Relaxed structures from a DFT study of Ir(cyclo[CH2CHCHCHCHCH])(EtCp) adsorbed on Ir(111)

They can include metastable forms and reference structures, such as a clean host or a free molecule. Learned potentials proposed many of the starting structures, and made any amorphous part.

A slab (C13H16Ir151), relaxed in rev-vdW-DF2 with the first 100 atoms held:
180
Lattice="13.643 0 0 -6.8215 11.8152 0 0 0 30" pbc="T T F"
Ir 1.364 0.788 6
Ir 4.093 0.788 6
Ir 6.821 0.788 6
Ir 9.55 0.788 6
Ir 12.279 0.788 6
Ir 0 3.151 6
Ir 2.729 3.151 6
Ir 5.457 3.151 6
Ir 8.186 3.151 6
Ir 10.914 3.151 6
Ir -1.364 5.514 6
Ir 1.364 5.514 6
Ir 4.093 5.514 6
Ir 6.822 5.514 6
Ir 9.55 5.514 6
Ir -2.729 7.877 6
Ir 0 7.877 6
Ir 2.729 7.877 6
Ir 5.457 7.877 6
Ir 8.186 7.877 6
Ir -4.093 10.24 6
Ir -1.364 10.24 6
Ir 1.364 10.24 6
Ir 4.093 10.24 6
Ir 6.822 10.24 6
Ir 0 0 8.228
Ir 2.729 0 8.228
Ir 5.457 0 8.228
Ir 8.186 0 8.228
Ir 10.914 0 8.228
Ir -1.364 2.363 8.228
Ir 1.364 2.363 8.228
Ir 4.093 2.363 8.228
Ir 6.822 2.363 8.228
Ir 9.55 2.363 8.228
Ir -2.729 4.726 8.228
Ir 0 4.726 8.228
Ir 2.729 4.726 8.228
Ir 5.457 4.726 8.228
Ir 8.186 4.726 8.228
Ir -4.093 7.089 8.228
Ir -1.364 7.089 8.228
Ir 1.364 7.089 8.228
Ir 4.093 7.089 8.228
Ir 6.821 7.089 8.228
Ir -5.457 9.452 8.228
Ir -2.729 9.452 8.228
Ir 0 9.452 8.228
Ir 2.729 9.452 8.228
Ir 5.457 9.452 8.228
Ir 0 1.575 10.456
Ir 2.729 1.575 10.456
Ir 5.457 1.575 10.456
Ir 8.186 1.575 10.456
Ir 10.914 1.575 10.456
Ir -1.364 3.938 10.456
Ir 1.364 3.938 10.456
Ir 4.093 3.938 10.456
Ir 6.822 3.938 10.456
Ir 9.55 3.938 10.456
Ir -2.729 6.301 10.456
Ir 0 6.301 10.456
Ir 2.729 6.301 10.456
Ir 5.457 6.301 10.456
Ir 8.186 6.301 10.456
Ir -4.093 8.665 10.456
Ir -1.364 8.665 10.456
Ir 1.364 8.665 10.456
Ir 4.093 8.665 10.456
Ir 6.821 8.665 10.456
Ir -5.457 11.027 10.456
Ir -2.729 11.027 10.456
Ir 0 11.027 10.456
Ir 2.729 11.027 10.456
Ir 5.457 11.027 10.456
Ir 1.364 0.788 12.684
Ir 4.093 0.788 12.684
Ir 6.821 0.788 12.684
Ir 9.55 0.788 12.684
Ir 12.279 0.788 12.684
Ir 0 3.151 12.684
Ir 2.729 3.151 12.684
Ir 5.457 3.151 12.684
Ir 8.186 3.151 12.684
Ir 10.914 3.151 12.684
Ir -1.364 5.514 12.684
Ir 1.364 5.514 12.684
Ir 4.093 5.514 12.684
Ir 6.822 5.514 12.684
Ir 9.55 5.514 12.684
Ir -2.729 7.877 12.684
Ir 0 7.877 12.684
Ir 2.729 7.877 12.684
Ir 5.457 7.877 12.684
Ir 8.186 7.877 12.684
Ir -4.093 10.24 12.684
Ir -1.364 10.24 12.684
Ir 1.364 10.24 12.684
Ir 4.093 10.24 12.684
Ir 6.822 10.24 12.684
Ir 2.728 -0.001 14.891
Ir 5.46 0.003 14.895
Ir 10.892 0.001 14.932
Ir 13.639 0 14.902
Ir 1.367 2.365 14.895
Ir 4.096 2.364 14.891
Ir 6.826 2.394 14.932
Ir 9.545 2.363 14.92
Ir 12.274 2.368 14.89
Ir -0.005 4.724 14.897
Ir 2.731 4.728 14.894
Ir 5.469 4.715 14.91
Ir 8.192 4.714 14.933
Ir 10.893 4.707 14.924
Ir -1.366 7.086 14.9
Ir 1.37 7.091 14.896
Ir 4.102 7.084 14.907
Ir 6.831 7.076 14.906
Ir 9.55 7.077 14.907
Ir -2.725 9.447 14.895
Ir 8.186 9.444 14.891
Ir 0.006 9.455 14.89
Ir 2.732 9.475 14.913
Ir 5.455 9.454 14.894
Ir 1.387 11.813 14.929
Ir 8.067 1.538 17.068
Ir 0.011 1.582 17.074
Ir 2.72 1.57 17.082
Ir 5.416 1.562 17.075
Ir 11.008 1.585 17.103
Ir -1.328 3.943 17.078
Ir 1.368 3.94 17.086
Ir 4.057 3.926 17.075
Ir -2.699 6.311 17.071
Ir 0.01 6.308 17.083
Ir 2.719 6.296 17.08
Ir 5.416 6.323 17.064
Ir 8.217 6.316 17.125
Ir 1.349 8.649 17.067
Ir -4.088 8.682 17.077
Ir -1.365 8.664 17.082
Ir 4.108 8.654 17.068
Ir 6.829 8.677 17.074
Ir -5.449 11.024 17.077
Ir -2.74 11.021 17.083
Ir -0.025 11.011 17.071
Ir 5.481 11.023 17.075
Ir 6.787 3.919 17.3
Ir 9.587 3.956 17.342
Ir 2.762 10.997 17.483
Ir 9.428 1.829 19.147
C 6.843 5.105 19.21
C 8.154 5.802 19.164
C 9.199 4.722 19.373
H 0.147 11.177 19.423
C 7.036 3.702 19.455
H 5.915 5.637 19.453
H -2.728 6.009 19.546
H 2.077 9.282 19.521
C 2.172 10.375 19.478
H 4.344 10.195 19.581
C 3.504 10.897 19.579
H 8.248 6.722 19.758
H 6.243 3.071 19.863
C 8.47 3.513 19.913
H -2.428 4.348 20.05
C 10.465 5.155 20.098
C 1.025 11.124 20.113
C 10.576 0.36 20.273
H 11.619 0.622 20.463
C 8.215 0.684 20.591
H 7.395 1.252 21.041
H 8.492 3.443 21.02
H 0.655 10.534 20.979
C 9.538 0.957 21.067
C 10.236 5.578 21.554
H 9.511 6.402 21.631
H 9.759 1.656 21.876
H -2.462 5.92 22
H 9.862 4.744 22.168

A slab (C13H16Ir151), relaxed in rev-vdW-DF2 with the first 100 atoms held:
180
Lattice="13.643 0 0 -6.8215 11.8152 0 0 0 30" pbc="T T F"
Ir 1.364 0.788 6
Ir 4.093 0.788 6
Ir 6.821 0.788 6
Ir 9.55 0.788 6
Ir 12.279 0.788 6
Ir 0 3.151 6
Ir 2.729 3.151 6
Ir 5.457 3.151 6
Ir 8.186 3.151 6
Ir 10.914 3.151 6
Ir -1.364 5.514 6
Ir 1.364 5.514 6
Ir 4.093 5.514 6
Ir 6.822 5.514 6
Ir 9.55 5.514 6
Ir -2.729 7.877 6
Ir 0 7.877 6
Ir 2.729 7.877 6
Ir 5.457 7.877 6
Ir 8.186 7.877 6
Ir -4.093 10.24 6
Ir -1.364 10.24 6
Ir 1.364 10.24 6
Ir 4.093 10.24 6
Ir 6.822 10.24 6
Ir 0 0 8.228
Ir 2.729 0 8.228
Ir 5.457 0 8.228
Ir 8.186 0 8.228
Ir 10.914 0 8.228
Ir -1.364 2.363 8.228
Ir 1.364 2.363 8.228
Ir 4.093 2.363 8.228
Ir 6.822 2.363 8.228
Ir 9.55 2.363 8.228
Ir -2.729 4.726 8.228
Ir 0 4.726 8.228
Ir 2.729 4.726 8.228
Ir 5.457 4.726 8.228
Ir 8.186 4.726 8.228
Ir -4.093 7.089 8.228
Ir -1.364 7.089 8.228
Ir 1.364 7.089 8.228
Ir 4.093 7.089 8.228
Ir 6.821 7.089 8.228
Ir -5.457 9.452 8.228
Ir -2.729 9.452 8.228
Ir 0 9.452 8.228
Ir 2.729 9.452 8.228
Ir 5.457 9.452 8.228
Ir 0 1.575 10.456
Ir 2.729 1.575 10.456
Ir 5.457 1.575 10.456
Ir 8.186 1.575 10.456
Ir 10.914 1.575 10.456
Ir -1.364 3.938 10.456
Ir 1.364 3.938 10.456
Ir 4.093 3.938 10.456
Ir 6.822 3.938 10.456
Ir 9.55 3.938 10.456
Ir -2.729 6.301 10.456
Ir 0 6.301 10.456
Ir 2.729 6.301 10.456
Ir 5.457 6.301 10.456
Ir 8.186 6.301 10.456
Ir -4.093 8.665 10.456
Ir -1.364 8.665 10.456
Ir 1.364 8.665 10.456
Ir 4.093 8.665 10.456
Ir 6.821 8.665 10.456
Ir -5.457 11.027 10.456
Ir -2.729 11.027 10.456
Ir 0 11.027 10.456
Ir 2.729 11.027 10.456
Ir 5.457 11.027 10.456
Ir 1.364 0.788 12.684
Ir 4.093 0.788 12.684
Ir 6.821 0.788 12.684
Ir 9.55 0.788 12.684
Ir 12.279 0.788 12.684
Ir 0 3.151 12.684
Ir 2.729 3.151 12.684
Ir 5.457 3.151 12.684
Ir 8.186 3.151 12.684
Ir 10.914 3.151 12.684
Ir -1.364 5.514 12.684
Ir 1.364 5.514 12.684
Ir 4.093 5.514 12.684
Ir 6.822 5.514 12.684
Ir 9.55 5.514 12.684
Ir -2.729 7.877 12.684
Ir 0 7.877 12.684
Ir 2.729 7.877 12.684
Ir 5.457 7.877 12.684
Ir 8.186 7.877 12.684
Ir -4.093 10.24 12.684
Ir -1.364 10.24 12.684
Ir 1.364 10.24 12.684
Ir 4.093 10.24 12.684
Ir 6.822 10.24 12.684
Ir 1.366 2.362 14.895
Ir 4.094 2.369 14.902
Ir 6.821 2.364 14.901
Ir 9.546 2.363 14.897
Ir 12.279 2.359 14.893
Ir 0.007 4.723 14.891
Ir 2.731 4.746 14.92
Ir 5.446 4.729 14.894
Ir 8.18 4.745 14.927
Ir 10.911 4.726 14.892
Ir -1.357 7.085 14.908
Ir 1.377 7.096 14.916
Ir 4.092 7.087 14.919
Ir 6.825 7.096 14.945
Ir 9.539 7.087 14.901
Ir -2.738 9.443 14.918
Ir 0.012 9.447 14.911
Ir 2.727 9.436 14.916
Ir 5.476 9.436 14.941
Ir 8.181 9.444 14.905
Ir -4.088 11.812 14.892
Ir -1.362 11.811 14.897
Ir 1.367 11.81 14.897
Ir 4.092 11.808 14.899
Ir 6.821 11.81 14.891
Ir -0.005 1.577 17.082
Ir 2.727 1.573 17.085
Ir 5.457 1.568 17.09
Ir 8.185 1.575 17.085
Ir 10.909 1.581 17.084
Ir -1.378 3.924 17.078
Ir 1.362 3.905 17.072
Ir 4.094 3.903 17.085
Ir 6.808 3.92 17.082
Ir 9.563 3.924 17.078
Ir -2.724 6.286 17.071
Ir -0.05 6.287 17.062
Ir 5.467 6.25 17.105
Ir -4.045 8.696 17.087
Ir -1.366 8.67 17.077
Ir 4.096 8.733 17.09
Ir -2.72 11.041 17.084
Ir -0.002 11.043 17.081
Ir 2.722 11.045 17.082
Ir -5.451 11.072 17.069
Ir 5.455 11.062 17.08
Ir 8.168 6.256 17.185
Ir 1.374 8.686 17.195
Ir 6.813 8.709 17.215
Ir 2.648 6.269 17.282
H 0.666 6.056 19.235
C 1.642 6.601 19.19
Ir 4.333 7.096 19.195
C 8.171 7.969 19.151
C 1.554 8.111 19.241
H -4.497 8.514 19.195
C 8.21 6.528 19.319
C 6.99 8.762 19.395
H 9.215 6.165 19.571
H 7.177 9.819 19.615
H 0.624 8.501 19.698
H 6.814 4.927 19.785
H 2.311 4.099 19.883
C 2.763 8.449 20.07
C 7.145 5.892 20.209
C 2.612 6.162 20.243
C 5.918 8.159 20.221
H 3.046 9.48 20.289
C 5.969 6.772 20.577
H 4.672 4.178 20.677
C 2.579 4.745 20.738
C 3.081 7.343 20.926
H 5.438 8.869 20.903
H 7.644 5.628 21.165
C 3.842 4.202 21.398
H 1.729 4.681 21.446
H 5.532 6.501 21.542
H 3.671 3.174 21.749
H 3.579 7.383 21.896
H 4.149 4.804 22.267

A slab (C13H16Ir151), relaxed in rev-vdW-DF2 with the first 100 atoms held:
180
Lattice="13.643 0 0 -6.8215 11.8152 0 0 0 30" pbc="T T F"
Ir 1.364 0.788 6
Ir 4.093 0.788 6
Ir 6.821 0.788 6
Ir 9.55 0.788 6
Ir 12.279 0.788 6
Ir 0 3.151 6
Ir 2.729 3.151 6
Ir 5.457 3.151 6
Ir 8.186 3.151 6
Ir 10.914 3.151 6
Ir -1.364 5.514 6
Ir 1.364 5.514 6
Ir 4.093 5.514 6
Ir 6.822 5.514 6
Ir 9.55 5.514 6
Ir -2.729 7.877 6
Ir 0 7.877 6
Ir 2.729 7.877 6
Ir 5.457 7.877 6
Ir 8.186 7.877 6
Ir -4.093 10.24 6
Ir -1.364 10.24 6
Ir 1.364 10.24 6
Ir 4.093 10.24 6
Ir 6.822 10.24 6
Ir 0 0 8.228
Ir 2.729 0 8.228
Ir 5.457 0 8.228
Ir 8.186 0 8.228
Ir 10.914 0 8.228
Ir -1.364 2.363 8.228
Ir 1.364 2.363 8.228
Ir 4.093 2.363 8.228
Ir 6.822 2.363 8.228
Ir 9.55 2.363 8.228
Ir -2.729 4.726 8.228
Ir 0 4.726 8.228
Ir 2.729 4.726 8.228
Ir 5.457 4.726 8.228
Ir 8.186 4.726 8.228
Ir -4.093 7.089 8.228
Ir -1.364 7.089 8.228
Ir 1.364 7.089 8.228
Ir 4.093 7.089 8.228
Ir 6.821 7.089 8.228
Ir -5.457 9.452 8.228
Ir -2.729 9.452 8.228
Ir 0 9.452 8.228
Ir 2.729 9.452 8.228
Ir 5.457 9.452 8.228
Ir 0 1.575 10.456
Ir 2.729 1.575 10.456
Ir 5.457 1.575 10.456
Ir 8.186 1.575 10.456
Ir 10.914 1.575 10.456
Ir -1.364 3.938 10.456
Ir 1.364 3.938 10.456
Ir 4.093 3.938 10.456
Ir 6.822 3.938 10.456
Ir 9.55 3.938 10.456
Ir -2.729 6.301 10.456
Ir 0 6.301 10.456
Ir 2.729 6.301 10.456
Ir 5.457 6.301 10.456
Ir 8.186 6.301 10.456
Ir -4.093 8.665 10.456
Ir -1.364 8.665 10.456
Ir 1.364 8.665 10.456
Ir 4.093 8.665 10.456
Ir 6.821 8.665 10.456
Ir -5.457 11.027 10.456
Ir -2.729 11.027 10.456
Ir 0 11.027 10.456
Ir 2.729 11.027 10.456
Ir 5.457 11.027 10.456
Ir 1.364 0.788 12.684
Ir 4.093 0.788 12.684
Ir 6.821 0.788 12.684
Ir 9.55 0.788 12.684
Ir 12.279 0.788 12.684
Ir 0 3.151 12.684
Ir 2.729 3.151 12.684
Ir 5.457 3.151 12.684
Ir 8.186 3.151 12.684
Ir 10.914 3.151 12.684
Ir -1.364 5.514 12.684
Ir 1.364 5.514 12.684
Ir 4.093 5.514 12.684
Ir 6.822 5.514 12.684
Ir 9.55 5.514 12.684
Ir -2.729 7.877 12.684
Ir 0 7.877 12.684
Ir 2.729 7.877 12.684
Ir 5.457 7.877 12.684
Ir 8.186 7.877 12.684
Ir -4.093 10.24 12.684
Ir -1.364 10.24 12.684
Ir 1.364 10.24 12.684
Ir 4.093 10.24 12.684
Ir 6.822 10.24 12.684
Ir 2.729 0.016 14.918
Ir 5.46 0.008 14.896
Ir 8.194 0.01 14.907
Ir 10.916 0.023 14.917
Ir 13.637 0 14.889
Ir 1.359 2.36 14.939
Ir 4.082 2.359 14.908
Ir 6.837 2.364 14.914
Ir 9.56 2.368 14.933
Ir 12.267 2.375 14.917
Ir 0.008 4.717 14.905
Ir 2.711 4.707 14.915
Ir 5.462 4.719 14.906
Ir 8.204 4.718 14.922
Ir 10.888 4.71 14.909
Ir -4.09 7.088 14.895
Ir -1.363 7.087 14.896
Ir 1.366 7.083 14.894
Ir 4.094 7.081 14.897
Ir 6.824 7.085 14.895
Ir -5.454 9.452 14.895
Ir -2.729 9.456 14.899
Ir 0.005 9.455 14.895
Ir 2.729 9.456 14.899
Ir 5.456 9.453 14.892
Ir 0.016 1.484 17.069
Ir 8.188 1.549 17.147
Ir 5.452 1.562 17.08
Ir 4.127 3.957 17.063
Ir 6.795 3.96 17.067
Ir -1.375 4.079 17.063
Ir -2.731 6.335 17.07
Ir 0.015 6.33 17.078
Ir 2.726 6.318 17.081
Ir 5.459 6.312 17.082
Ir 8.182 6.334 17.08
Ir 4.09 8.649 17.082
Ir -4.094 8.676 17.083
Ir -1.364 8.678 17.087
Ir 1.365 8.662 17.082
Ir 6.821 8.656 17.087
Ir -5.461 11.015 17.072
Ir -2.714 11.023 17.081
Ir -0.01 11.017 17.08
Ir 2.735 10.993 17.069
Ir 5.464 10.989 17.073
Ir 2.724 1.583 17.232
Ir 1.376 3.923 17.236
Ir 10.912 1.524 17.27
Ir 9.555 3.978 17.348
Ir -0.865 2.777 19.113
C 8.702 1.847 19.177
C 10.167 1.491 19.301
C 2.421 2.05 19.326
C 8.674 3.331 19.272
C 1.923 3.474 19.334
H 1.423 0.098 19.504
H 7.755 3.867 19.542
H 2.736 4.205 19.477
C 9.983 3.863 19.556
H 10.388 0.514 19.746
H 3.464 2.016 19.676
H 7.989 1.29 19.802
C 10.87 2.673 19.918
H -2.492 5.63 19.937
H 9.408 5.899 19.868
C 1.571 1.024 20.093
C 0.733 3.828 20.136
C 10.178 5.2 20.234
H 0.564 4.896 20.3
C 0.242 1.516 20.604
H 2.156 0.693 20.979
H 10.957 2.586 21.019
C 0.081 2.875 20.999
H -0.375 0.76 21.1
H -0.558 3.198 21.824
C 10.094 5.108 21.765
H 9.147 4.648 22.086
H 10.919 4.515 22.188
H -3.495 6.114 22.205

A slab (C13H16Ir151), relaxed in rev-vdW-DF2 with the first 100 atoms held:
180
Lattice="13.643 0 0 -6.8215 11.8152 0 0 0 30" pbc="T T F"
Ir 1.364 0.788 6
Ir 4.093 0.788 6
Ir 6.821 0.788 6
Ir 9.55 0.788 6
Ir 12.279 0.788 6
Ir 0 3.151 6
Ir 2.729 3.151 6
Ir 5.457 3.151 6
Ir 8.186 3.151 6
Ir 10.914 3.151 6
Ir -1.364 5.514 6
Ir 1.364 5.514 6
Ir 4.093 5.514 6
Ir 6.822 5.514 6
Ir 9.55 5.514 6
Ir -2.729 7.877 6
Ir 0 7.877 6
Ir 2.729 7.877 6
Ir 5.457 7.877 6
Ir 8.186 7.877 6
Ir -4.093 10.24 6
Ir -1.364 10.24 6
Ir 1.364 10.24 6
Ir 4.093 10.24 6
Ir 6.822 10.24 6
Ir 0 0 8.228
Ir 2.729 0 8.228
Ir 5.457 0 8.228
Ir 8.186 0 8.228
Ir 10.914 0 8.228
Ir -1.364 2.363 8.228
Ir 1.364 2.363 8.228
Ir 4.093 2.363 8.228
Ir 6.822 2.363 8.228
Ir 9.55 2.363 8.228
Ir -2.729 4.726 8.228
Ir 0 4.726 8.228
Ir 2.729 4.726 8.228
Ir 5.457 4.726 8.228
Ir 8.186 4.726 8.228
Ir -4.093 7.089 8.228
Ir -1.364 7.089 8.228
Ir 1.364 7.089 8.228
Ir 4.093 7.089 8.228
Ir 6.821 7.089 8.228
Ir -5.457 9.452 8.228
Ir -2.729 9.452 8.228
Ir 0 9.452 8.228
Ir 2.729 9.452 8.228
Ir 5.457 9.452 8.228
Ir 0 1.575 10.456
Ir 2.729 1.575 10.456
Ir 5.457 1.575 10.456
Ir 8.186 1.575 10.456
Ir 10.914 1.575 10.456
Ir -1.364 3.938 10.456
Ir 1.364 3.938 10.456
Ir 4.093 3.938 10.456
Ir 6.822 3.938 10.456
Ir 9.55 3.938 10.456
Ir -2.729 6.301 10.456
Ir 0 6.301 10.456
Ir 2.729 6.301 10.456
Ir 5.457 6.301 10.456
Ir 8.186 6.301 10.456
Ir -4.093 8.665 10.456
Ir -1.364 8.665 10.456
Ir 1.364 8.665 10.456
Ir 4.093 8.665 10.456
Ir 6.821 8.665 10.456
Ir -5.457 11.027 10.456
Ir -2.729 11.027 10.456
Ir 0 11.027 10.456
Ir 2.729 11.027 10.456
Ir 5.457 11.027 10.456
Ir 1.364 0.788 12.684
Ir 4.093 0.788 12.684
Ir 6.821 0.788 12.684
Ir 9.55 0.788 12.684
Ir 12.279 0.788 12.684
Ir 0 3.151 12.684
Ir 2.729 3.151 12.684
Ir 5.457 3.151 12.684
Ir 8.186 3.151 12.684
Ir 10.914 3.151 12.684
Ir -1.364 5.514 12.684
Ir 1.364 5.514 12.684
Ir 4.093 5.514 12.684
Ir 6.822 5.514 12.684
Ir 9.55 5.514 12.684
Ir -2.729 7.877 12.684
Ir 0 7.877 12.684
Ir 2.729 7.877 12.684
Ir 5.457 7.877 12.684
Ir 8.186 7.877 12.684
Ir -4.093 10.24 12.684
Ir -1.364 10.24 12.684
Ir 1.364 10.24 12.684
Ir 4.093 10.24 12.684
Ir 6.822 10.24 12.684
Ir -0.006 0.01 14.91
Ir 8.19 0.005 14.899
Ir 10.903 0.024 14.885
Ir 1.36 2.356 14.909
Ir 4.094 2.36 14.9
Ir 6.834 2.368 14.903
Ir 9.566 2.36 14.92
Ir 12.28 2.356 14.919
Ir 0.003 4.72 14.898
Ir 2.732 4.721 14.9
Ir 5.467 4.726 14.901
Ir 8.189 4.737 14.929
Ir 10.911 4.725 14.909
Ir -1.371 7.093 14.895
Ir 1.366 7.086 14.892
Ir 4.099 7.09 14.899
Ir 6.839 7.079 14.899
Ir 9.539 7.093 14.92
Ir -5.444 9.44 14.93
Ir -2.747 9.438 14.933
Ir 5.463 9.448 14.903
Ir -0.001 9.454 14.895
Ir 2.734 9.45 14.902
Ir -4.102 11.806 14.9
Ir -1.366 11.813 14.899
Ir 5.419 10.997 17.037
Ir 2.745 1.579 17.079
Ir 5.471 1.582 17.091
Ir 8.188 1.577 17.088
Ir 1.376 3.945 17.079
Ir 4.096 3.941 17.085
Ir 6.814 3.929 17.089
Ir 9.564 3.929 17.089
Ir -1.364 3.961 17.077
Ir -2.695 6.279 17.069
Ir 0.009 6.305 17.082
Ir 2.725 6.296 17.085
Ir 5.443 6.3 17.078
Ir 4.075 8.637 17.094
Ir -1.333 8.667 17.076
Ir 1.358 8.659 17.083
Ir 6.805 8.682 17.105
Ir -5.425 11.041 17.103
Ir -0.002 11.027 17.084
Ir 2.713 11.02 17.069
Ir -2.715 11.058 17.078
Ir 10.939 1.528 17.244
Ir 0.02 1.59 17.181
Ir 8.152 6.312 17.191
Ir -4.069 8.683 17.323
Ir 6.616 10.329 19.157
C 11.705 1.196 19.258
C -0.457 1.532 19.261
C 8.335 6.689 19.317
C -4.102 7.534 19.26
H -3.136 7.016 19.377
H 2.876 11.04 19.368
C -4.124 8.943 19.521
H -0.209 2.546 19.612
H 6.189 7.008 19.635
H 8.581 5.676 19.665
H 11.079 1.944 19.785
H -3.166 9.414 19.761
C 4.808 11.688 19.988
C 0.195 0.476 20.094
C 7.15 7.254 20.124
H 4.018 8.946 20.17
C -5.281 9.52 20.244
C 3.495 11.046 20.299
H 1.213 0.613 20.462
C 7.213 8.72 20.517
C 6.005 11.528 20.785
C 3.539 9.64 20.881
H -5.002 10.303 20.955
H 2.95 11.735 20.977
H 7.123 6.693 21.081
H 2.521 9.273 21.072
H 6.678 8.924 21.451
H 4.097 9.603 21.829
H 6.073 11.073 21.776

A slab (C13H16Ir151), relaxed in rev-vdW-DF2 with the first 100 atoms held:
180
Lattice="13.643 0 0 -6.8215 11.8152 0 0 0 30" pbc="T T F"
Ir 1.364 0.788 6
Ir 4.093 0.788 6
Ir 6.821 0.788 6
Ir 9.55 0.788 6
Ir 12.279 0.788 6
Ir 0 3.151 6
Ir 2.729 3.151 6
Ir 5.457 3.151 6
Ir 8.186 3.151 6
Ir 10.914 3.151 6
Ir -1.364 5.514 6
Ir 1.364 5.514 6
Ir 4.093 5.514 6
Ir 6.822 5.514 6
Ir 9.55 5.514 6
Ir -2.729 7.877 6
Ir 0 7.877 6
Ir 2.729 7.877 6
Ir 5.457 7.877 6
Ir 8.186 7.877 6
Ir -4.093 10.24 6
Ir -1.364 10.24 6
Ir 1.364 10.24 6
Ir 4.093 10.24 6
Ir 6.822 10.24 6
Ir 0 0 8.228
Ir 2.729 0 8.228
Ir 5.457 0 8.228
Ir 8.186 0 8.228
Ir 10.914 0 8.228
Ir -1.364 2.363 8.228
Ir 1.364 2.363 8.228
Ir 4.093 2.363 8.228
Ir 6.822 2.363 8.228
Ir 9.55 2.363 8.228
Ir -2.729 4.726 8.228
Ir 0 4.726 8.228
Ir 2.729 4.726 8.228
Ir 5.457 4.726 8.228
Ir 8.186 4.726 8.228
Ir -4.093 7.089 8.228
Ir -1.364 7.089 8.228
Ir 1.364 7.089 8.228
Ir 4.093 7.089 8.228
Ir 6.821 7.089 8.228
Ir -5.457 9.452 8.228
Ir -2.729 9.452 8.228
Ir 0 9.452 8.228
Ir 2.729 9.452 8.228
Ir 5.457 9.452 8.228
Ir 0 1.575 10.456
Ir 2.729 1.575 10.456
Ir 5.457 1.575 10.456
Ir 8.186 1.575 10.456
Ir 10.914 1.575 10.456
Ir -1.364 3.938 10.456
Ir 1.364 3.938 10.456
Ir 4.093 3.938 10.456
Ir 6.822 3.938 10.456
Ir 9.55 3.938 10.456
Ir -2.729 6.301 10.456
Ir 0 6.301 10.456
Ir 2.729 6.301 10.456
Ir 5.457 6.301 10.456
Ir 8.186 6.301 10.456
Ir -4.093 8.665 10.456
Ir -1.364 8.665 10.456
Ir 1.364 8.665 10.456
Ir 4.093 8.665 10.456
Ir 6.821 8.665 10.456
Ir -5.457 11.027 10.456
Ir -2.729 11.027 10.456
Ir 0 11.027 10.456
Ir 2.729 11.027 10.456
Ir 5.457 11.027 10.456
Ir 1.364 0.788 12.684
Ir 4.093 0.788 12.684
Ir 6.821 0.788 12.684
Ir 9.55 0.788 12.684
Ir 12.279 0.788 12.684
Ir 0 3.151 12.684
Ir 2.729 3.151 12.684
Ir 5.457 3.151 12.684
Ir 8.186 3.151 12.684
Ir 10.914 3.151 12.684
Ir -1.364 5.514 12.684
Ir 1.364 5.514 12.684
Ir 4.093 5.514 12.684
Ir 6.822 5.514 12.684
Ir 9.55 5.514 12.684
Ir -2.729 7.877 12.684
Ir 0 7.877 12.684
Ir 2.729 7.877 12.684
Ir 5.457 7.877 12.684
Ir 8.186 7.877 12.684
Ir -4.093 10.24 12.684
Ir -1.364 10.24 12.684
Ir 1.364 10.24 12.684
Ir 4.093 10.24 12.684
Ir 6.822 10.24 12.684
Ir 0.002 -0.001 14.896
Ir 2.735 0.003 14.9
Ir 5.458 0.013 14.916
Ir 8.182 0.005 14.897
Ir 10.916 0 14.898
Ir -1.362 2.365 14.897
Ir 1.372 2.369 14.899
Ir 4.104 2.371 14.92
Ir 6.804 2.366 14.926
Ir 9.544 2.366 14.901
Ir -2.728 4.731 14.895
Ir 0.007 4.729 14.899
Ir 2.756 4.712 14.934
Ir 5.467 4.71 14.935
Ir 8.185 4.737 14.926
Ir -1.365 7.091 14.902
Ir 1.366 7.086 14.898
Ir 4.102 7.077 14.91
Ir 6.82 7.077 14.907
Ir 9.54 7.087 14.91
Ir 2.734 9.447 14.897
Ir 5.463 9.45 14.911
Ir 8.184 9.444 14.909
Ir -2.728 9.455 14.897
Ir -0.003 9.457 14.897
Ir -0.007 1.581 17.085
Ir 2.693 1.553 17.068
Ir 8.209 1.555 17.072
Ir 10.921 1.574 17.086
Ir -1.353 3.941 17.085
Ir 1.344 3.942 17.083
Ir 6.892 3.919 17.131
Ir 9.589 3.94 17.074
Ir -2.733 6.304 17.084
Ir -0.009 6.307 17.086
Ir 2.701 6.328 17.073
Ir 5.433 6.332 17.105
Ir -4.073 8.683 17.079
Ir -1.362 8.668 17.085
Ir 1.353 8.674 17.086
Ir 4.063 8.684 17.076
Ir 6.825 8.665 17.116
Ir -5.459 11.035 17.08
Ir -2.735 11.019 17.084
Ir 0.003 11.027 17.082
Ir 2.728 11.027 17.085
Ir 5.456 11.036 17.08
Ir 5.45 1.568 17.178
Ir 8.199 6.305 17.173
Ir 4.08 3.977 17.273
C 6.95 3.928 19.249
C 5.291 2.043 19.267
C 4.234 3.091 19.285
Ir 6.588 7.015 19.281
C 4.53 4.499 19.367
H 7.432 1.833 19.598
H 3.228 2.771 19.58
H 7.963 4.223 19.561
H 4.95 1.114 19.746
C 5.931 4.954 19.703
H 3.725 5.14 19.742
H 7.421 9.938 19.699
C 6.615 2.547 19.813
H 4.685 10.043 19.808
H 3.308 7.917 20.05
H -4.421 7.995 20.234
C 7.219 9.012 20.234
C 8.178 7.997 20.541
C 4.69 9.448 20.739
H 5.948 4.973 20.814
C 5.936 8.622 20.768
H 2.526 9.329 20.784
H 6.544 2.619 20.924
C 3.391 8.656 20.863
C 7.514 6.967 21.278
C 6.127 7.356 21.409
H 4.765 10.183 21.564
H 7.975 6.063 21.667
H 3.321 8.127 21.826
H 5.352 6.795 21.926
